Relaxed structures: Pmn21 Cu2CdSiSe4(110) on Pmn21 Ag3PS4(110)

1 cell of Cu2CdSiSe4(110) on 1 of Ag3PS4(110), with [001] along [001]; the film is strained by −1.0% and −2.6% in the plane and +2.0% along its normal. The learned potential PET-MAD placed the film on the substrate, for up to three pairs of terminations. DFT then relaxed up to 6 Å on each side of the interface, with the rest of the substrate held and the rest of the film rigid, and the same atoms of each slab alone.

The interface (30 Ag, 10 Cd, 20 Cu, 10 P, 40 S, 40 Se and 10 Si atoms), relaxed in r2SCAN+rVV10:
160
Lattice="6.4887 0 0 0 10.2028 0 0 0 64" pbc="T T F"
S 2.796 2.796 6.627
S 5.881 5.704 7.131
Ag 0.504 3.482 7.224
Ag 3.563 4.923 7.634
S 2.809 9.901 7.655
S 5.54 1.504 7.942
P 3.485 1.573 8.116
Ag 0.564 9.786 8.637
P 0.024 6.141 9.024
S 2.07 6.284 9.082
S 5.683 7.964 9.523
Ag 3.175 8.554 9.684
S 2.875 2.144 10.032
Ag 0.364 2.407 10.009
S 5.83 4.733 10.375
Ag 3.256 4.637 10.658
Ag 6.468 8.892 11.72
Ag 3.581 0.639 12.081
S 6.021 1.161 12.126
S 2.545 8.57 12.075
Ag 0.337 5.295 12.572
S 2.776 5.39 13.088
S 5.451 7.331 13.441
P 3.411 7.319 13.454
P 0.167 1.714 14.01
S 2.207 1.702 14.023
S 6.021 3.643 14.377
Ag 3.581 3.738 14.892
S 2.776 7.871 15.339
S 5.789 0.463 15.389
Ag 0.337 8.394 15.383
Ag 3.223 0.141 15.744
Ag 6.468 4.287 16.797
S 2.545 3.965 17.152
Ag 3.581 6.236 17.159
S 6.021 6.759 17.203
Ag 0.337 0.69 17.649
S 2.776 0.785 18.165
P 3.411 2.714 18.532
S 5.451 2.725 18.519
P 0.167 7.311 19.087
S 2.207 7.3 19.1
S 6.021 9.24 19.454
Ag 3.581 9.335 19.969
S 2.776 3.266 20.416
Ag 0.337 3.789 20.46
S 5.789 6.06 20.466
Ag 3.223 5.738 20.822
Ag 6.468 9.884 21.875
Ag 3.581 1.631 22.236
S 2.545 9.562 22.23
S 6.021 2.154 22.28
Ag 0.337 6.287 22.727
S 2.776 6.382 23.242
P 3.411 8.311 23.609
S 5.451 8.323 23.596
P 0.167 2.706 24.164
S 2.207 2.694 24.177
S 6.021 4.635 24.531
Ag 3.581 4.73 25.047
S 5.789 1.455 25.544
S 2.776 8.864 25.493
Ag 0.337 9.386 25.537
Ag 3.192 1.142 25.926
Ag 6.382 5.391 26.933
Ag 3.634 7.077 27.152
S 2.492 4.898 27.287
S 6.001 7.82 27.461
Ag 0.403 1.695 27.76
S 2.822 1.768 28.348
S 5.484 3.726 28.625
P 3.439 3.71 28.692
S 2.303 8.193 29.15
P 0.279 8.306 29.334
S 6.151 0.066 29.652
Ag 3.696 10.092 29.931
Ag 0.374 4.793 30.506
S 2.823 4.373 30.557
S 6.013 7.123 30.856
Ag 3.493 6.848 30.971
Cd 0.216 0.776 32.106
Se 2.829 0.872 32.162
Cu 3.489 3.172 32.33
Se 5.872 3.255 32.446
Cu 0.262 7.524 32.96
Se 2.624 7.532 33.347
Si 3.421 9.604 33.792
Se 5.706 9.47 33.962
Se 2.493 4.03 34.309
Si 0.21 3.921 34.472
Se 5.88 6.036 34.722
Cu 3.511 6.062 35.041
Se 2.612 0.059 35.824
Cu 0.248 0.299 35.847
Cd 3.459 2.537 36.238
Se 6.095 2.565 36.211
Cd 0.2 6.712 37.179
Se 2.843 6.703 37.248
Cu 3.506 8.955 37.613
Se 5.871 9.198 37.685
Cu 0.263 3.248 38.414
Se 2.633 3.253 38.653
Si 3.458 5.35 38.993
Se 5.738 5.269 39.17
Se 2.492 9.92 39.545
Si 0.213 9.834 39.727
Se 5.877 1.728 40.066
Cu 3.509 1.732 40.311
Se 2.626 5.988 41.032
Cu 0.258 6.233 41.102
Cd 3.471 8.471 41.502
Se 6.105 8.487 41.479
Se 2.86 2.432 42.511
Cd 0.229 2.452 42.481
Cu 3.506 4.687 42.881
Se 5.871 4.93 42.953
Cu 0.263 9.183 43.682
Se 2.633 9.188 43.921
Si 3.458 1.082 44.261
Se 5.738 1.001 44.438
Se 2.492 5.652 44.813
Si 0.213 5.566 44.995
Se 5.877 7.663 45.334
Cu 3.509 7.667 45.579
Se 2.626 1.721 46.3
Cu 0.258 1.965 46.37
Se 6.105 4.219 46.747
Cd 3.471 4.203 46.77
Cd 0.229 8.386 47.749
Se 2.86 8.367 47.779
Cu 3.506 0.419 48.149
Se 5.871 0.662 48.221
Cu 0.263 4.915 48.95
Se 2.633 4.92 49.189
Si 3.458 7.017 49.529
Se 5.738 6.936 49.706
Se 2.492 1.385 50.081
Si 0.213 1.298 50.263
Se 5.877 3.395 50.602
Cu 3.509 3.399 50.847
Se 2.626 7.656 51.568
Cu 0.258 7.9 51.638
Cd 3.471 10.138 52.038
Se 6.105 10.154 52.015
Cd 0.2 4.228 53.012
Se 2.846 4.231 53.004
Cu 3.513 6.463 53.565
Se 5.898 6.71 53.571
Cu 0.062 0.472 54.288
Se 2.503 0.75 54.319
Si 3.403 2.8 54.705
Se 5.681 2.642 54.865
Cu 3.916 9.47 55.4
Se 2.541 7.521 55.48
Si 0.237 7.394 55.631
Se 6.045 9.448 56.232
Cu 0.393 4.052 56.278
Cd 3.811 5.568 56.597
Se 2.582 3.315 56.76
Se 6.223 6.004 57.374

The strained slab of Pmn21 Cu2CdSiSe4(110) alone (10 Cd, 20 Cu, 40 Se and 10 Si atoms), relaxed in r2SCAN+rVV10:
80
Lattice="6.4887 0 0 0 10.2028 0 0 0 40.32" pbc="T T F"
Se 2.979 0.678 7.412
Se 5.842 3.382 8.027
Cd 0.58 1.128 8.225
Cu 3.66 2.633 8.492
Se 2.802 7.434 8.598
Si 3.482 9.498 9.172
Se 5.789 9.361 9.29
Cu 0.669 7.426 9.422
Se 2.456 4.026 9.912
Si 0.167 3.888 10.093
Se 5.766 5.934 10.51
Cu 3.337 6.17 10.518
Cu 0.285 0.171 11.214
Se 2.663 10.177 11.23
Se 6.116 2.424 11.771
Cd 3.471 2.453 11.773
Cd 0.256 6.747 12.808
Se 2.858 6.716 12.788
Cu 3.519 8.953 13.134
Se 5.885 9.196 13.206
Cu 0.277 3.246 13.935
Se 2.647 3.252 14.175
Si 3.471 5.349 14.514
Se 5.751 5.267 14.691
Se 2.505 9.919 15.067
Si 0.227 9.832 15.248
Se 5.89 1.727 15.588
Cu 3.522 1.731 15.832
Se 2.639 5.987 16.554
Cu 0.271 6.231 16.623
Cd 3.485 8.469 17.024
Se 6.118 8.486 17
Se 2.873 2.431 18.033
Cd 0.242 2.45 18.003
Cu 3.519 4.685 18.402
Se 5.885 4.928 18.474
Cu 0.277 9.181 19.204
Se 2.647 9.187 19.443
Si 3.471 1.081 19.782
Se 5.751 1 19.959
Se 2.505 5.651 20.335
Si 0.227 5.564 20.516
Se 5.89 7.662 20.856
Cu 3.522 7.666 21.1
Se 2.639 1.719 21.822
Cu 0.271 1.964 21.891
Cd 3.485 4.202 22.292
Se 6.118 4.218 22.268
Cd 0.242 8.385 23.271
Se 2.873 8.366 23.301
Cu 3.519 0.418 23.67
Se 5.885 0.661 23.742
Cu 0.277 4.913 24.472
Se 2.647 4.919 24.711
Si 3.471 7.016 25.05
Se 5.751 6.934 25.227
Se 2.505 1.383 25.603
Si 0.227 1.297 25.784
Se 5.89 3.394 26.124
Cu 3.522 3.398 26.368
Se 2.639 7.654 27.09
Cu 0.271 7.899 27.16
Se 6.118 10.153 27.536
Cd 3.485 10.136 27.56
Cd 0.214 4.227 28.533
Se 2.859 4.229 28.526
Cu 3.526 6.461 29.086
Se 5.911 6.708 29.093
Cu 0.076 0.47 29.809
Se 2.517 0.748 29.841
Si 3.416 2.799 30.227
Se 5.695 2.641 30.387
Cu 3.929 9.468 30.922
Se 2.555 7.52 31.001
Si 0.251 7.393 31.153
Cu 0.406 4.05 31.799
Se 6.058 9.447 31.753
Cd 3.825 5.567 32.118
Se 2.595 3.313 32.281
Se 6.236 6.002 32.896
